Computed properties of Zr5Sn2C3 (R-3m)

This crystal was derived from Zr5Ga2C3 (R-3m; itself a constructed crystal) by replacing Ga by Zn, then replacing Zn by Sn.

Method
The geometry is from r2SCAN (our DFT code, 500 eV cutoff) under symmetry constraints. Values from PBEsol (our DFT code) and the machine-learned potential PET-OMAD-S follow a separate relaxation.

Computing times, on virtual CPUs of a shared AMD EPYC server
Method | k-points | One run
r2SCAN (our DFT code) | 10×10×10 | 2.4 min on 1 CPU
r2SCAN (VASP) | 10×10×10 | not given
PBEsol (our DFT code) | 10×10×10 | 84 s on 1 CPU
r2SCAN+SOC (our DFT code) | 10×10×10 | 1.9 min on 4 CPUs
HSE06 (our DFT code) | 10×10×10 | 50 s on 16 CPUs
PET-OMAD-S | n/a | under 1 s on 1 CPU
One run is the wall time to compute the 10-atom cell from scratch, at fixed geometry with those k-points, plus any analysis of its bands, orbitals and charges, which differs between methods.

The formation energy's elemental references include diamond-cubic C. The density of states is a broadened average over interpolated bands, and can be 20% or more from the value at the Fermi level itself.

Structure
The crystal is trigonal, R-3m (No. 166, hexagonal axes), with a = 3.374 Å, c = 51.994 Å. Its sites are C 3b (0, 0, 1/2), 6c (0, 0, 0.3603); Sn 6c (0, 0, 0.0961); Zr 3a (0, 0, 0), 6c (0, 0, 0.1906), 6c (0, 0, 0.2839).

Properties
Formation energy (eV/atom): r2SCAN gives −0.970, PBEsol gives −0.927, PET-OMAD-S gives −0.921
Volume per atom (Å³): r2SCAN gives 17.08, PBEsol gives 16.63, PET-OMAD-S gives 16.64
Bulk modulus (GPa): PET-OMAD-S gives 132
Density of states at E_F (states/eV per atom): r2SCAN gives 0.27, PBEsol gives 0.29

It has no band gap in r2SCAN, and the states at the Fermi level are mainly Zr d. It has none in HSE06 either.

Stability
At 0 K, PET-OMAD-S finds no imaginary vibration in a supercell of 40 atoms.